Relaxed structures: P21/c As2Se3(010) on F-43m TmNiSb(110)

1 cell of As2Se3(010) on 2 of TmNiSb(110), with [100] along [1-10]; the film is strained by +3.1% and +2.1% in the plane and −1.2% along its normal. The learned potential PET-MAD placed the film on the substrate, for up to three pairs of terminations. DFT then relaxed up to 6 Å on each side of the interface, with the rest of the substrate held and the rest of the film rigid, and the same atoms of each slab alone.

The interface (20 As, 20 Ni, 20 Sb, 30 Se and 20 Tm atoms), relaxed in r2SCAN+rVV10:
110
Lattice="4.4076 0 0 0 12.4665 0 0 0 60.48" pbc="T T F"
Sb 2.203 0.06 7.638
Sb 2.203 6.293 7.638
Tm 2.201 3.171 7.692
Tm 2.201 9.404 7.692
Ni 4.404 1.489 7.891
Ni 4.404 7.723 7.891
Sb 4.405 3.13 9.944
Sb 4.405 9.363 9.944
Tm 0 0.003 9.969
Ni 2.203 4.648 9.964
Tm 0 6.236 9.969
Ni 2.203 10.881 9.964
Sb 2.204 0 12.213
Ni 0 1.558 12.213
Tm 2.204 3.117 12.213
Sb 2.204 6.233 12.213
Ni 0 7.792 12.213
Tm 2.204 9.35 12.213
Tm 0 0 14.417
Sb 0 3.117 14.417
Ni 2.204 4.675 14.417
Tm 0 6.233 14.417
Sb 0 9.35 14.417
Ni 2.204 10.908 14.417
Sb 2.204 0 16.62
Ni 0 1.558 16.62
Tm 2.204 3.117 16.62
Sb 2.204 6.233 16.62
Ni 0 7.792 16.62
Tm 2.204 9.35 16.62
Tm 0 0 18.824
Sb 0 3.117 18.824
Ni 2.204 4.675 18.824
Tm 0 6.233 18.824
Sb 0 9.35 18.824
Ni 2.204 10.908 18.824
Sb 2.204 0 21.028
Ni 0 1.558 21.028
Tm 2.204 3.117 21.028
Sb 2.204 6.233 21.028
Ni 0 7.792 21.028
Tm 2.204 9.35 21.028
Sb 4.407 3.105 23.215
Ni 2.2 4.675 23.222
Tm 4.403 6.221 23.249
Sb 4.407 9.332 23.231
Ni 2.203 10.897 23.228
Tm 4.407 12.446 23.235
Ni 4.407 1.516 25.43
Tm 2.205 3.072 25.407
Tm 2.204 9.314 25.439
Sb 2.198 12.442 25.436
Sb 2.196 6.21 25.465
Ni 4.398 7.745 25.46
Ni 2.227 4.626 27.539
Sb 0.014 3.185 27.558
Sb 4.406 9.44 27.591
Ni 2.183 10.9 27.567
Tm 4.382 0.059 27.726
Tm 4.398 6.303 27.793
Se 2.184 0.006 29.501
Se 1.996 5.642 29.628
As 3.572 7.367 30.492
As 3.6 10.793 30.62
Se 4.125 2.764 31.117
Se 2.133 9.055 31.444
As 1.14 4.461 32.125
As 1.053 1.174 32.325
Se 4.096 6.214 32.628
Se 3.974 11.882 32.816
Se 3.562 3.117 34.811
Se 3.568 8.77 35.067
As 2.012 1.419 35.664
Se 1.151 5.967 35.9
As 1.972 10.422 35.853
As 4.183 4.177 36.898
Se 3.351 12.2 36.867
As 4.221 7.661 37.094
Se 1.369 2.527 37.696
Se 1.367 9.357 37.945
Se 1.55 5.688 39.735
Se 1.544 0.018 40.014
As 3.098 7.384 40.583
Se 3.963 2.828 40.826
As 3.145 10.836 40.801
As 0.935 4.618 41.818
Se 1.76 9.058 41.801
As 0.886 1.142 42.033
Se 3.743 6.265 42.61
Se 3.753 11.907 42.887
Se 3.562 3.117 44.675
Se 3.568 8.77 44.931
As 2.012 1.419 45.528
As 1.972 10.422 45.718
Se 1.151 5.967 45.764
Se 3.351 12.2 46.731
As 4.183 4.177 46.762
As 4.221 7.661 46.959
Se 1.369 2.527 47.56
Se 1.367 9.357 47.809
Se 1.626 5.761 49.705
Se 1.627 0.105 49.853
As 3.185 7.459 50.567
As 3.212 10.909 50.672
Se 4.021 2.932 50.791
Se 1.838 9.15 51.713
As 1.008 4.695 51.775
As 0.981 1.185 51.892
Se 3.838 6.365 52.594
Se 3.811 11.989 52.729

The strained slab of P21/c As2Se3(010) alone (20 As and 30 Se atoms), relaxed in r2SCAN+rVV10:
50
Lattice="4.4076 0 0 0 12.4665 0 0 0 35.84" pbc="T T F"
Se 1.299 5.449 6.516
Se 1.33 12.332 6.651
As 2.848 7.132 7.338
Se 3.724 2.633 7.517
As 2.873 10.633 7.465
Se 1.508 8.873 8.487
As 0.673 4.386 8.581
As 0.653 0.945 8.678
Se 3.508 6.061 9.376
Se 3.524 11.69 9.528
Se 3.247 2.837 11.415
Se 3.254 8.489 11.67
As 1.697 1.138 12.267
Se 0.836 5.686 12.503
As 1.657 10.142 12.457
As 3.868 3.897 13.501
Se 3.037 11.92 13.47
As 3.906 7.381 13.698
Se 1.054 2.247 14.299
Se 1.052 9.077 14.548
Se 1.235 5.407 16.338
Se 1.23 12.204 16.618
As 2.783 7.103 17.186
Se 3.648 2.548 17.43
As 2.83 10.555 17.404
As 0.62 4.337 18.421
Se 1.445 8.777 18.405
As 0.572 0.862 18.637
Se 3.428 5.985 19.214
Se 3.439 11.627 19.49
Se 3.247 2.837 21.279
Se 3.254 8.489 21.534
As 1.697 1.138 22.131
As 1.657 10.142 22.321
Se 0.836 5.686 22.367
Se 3.037 11.92 23.334
As 3.868 3.897 23.365
As 3.906 7.381 23.562
Se 1.054 2.247 24.163
Se 1.052 9.077 24.413
Se 1.312 5.48 26.308
Se 1.312 12.29 26.456
As 2.87 7.179 27.17
As 2.898 10.629 27.275
Se 3.707 2.651 27.394
Se 1.524 8.87 28.316
As 0.693 4.414 28.379
As 0.666 0.904 28.495
Se 3.524 6.084 29.197
Se 3.497 11.708 29.332
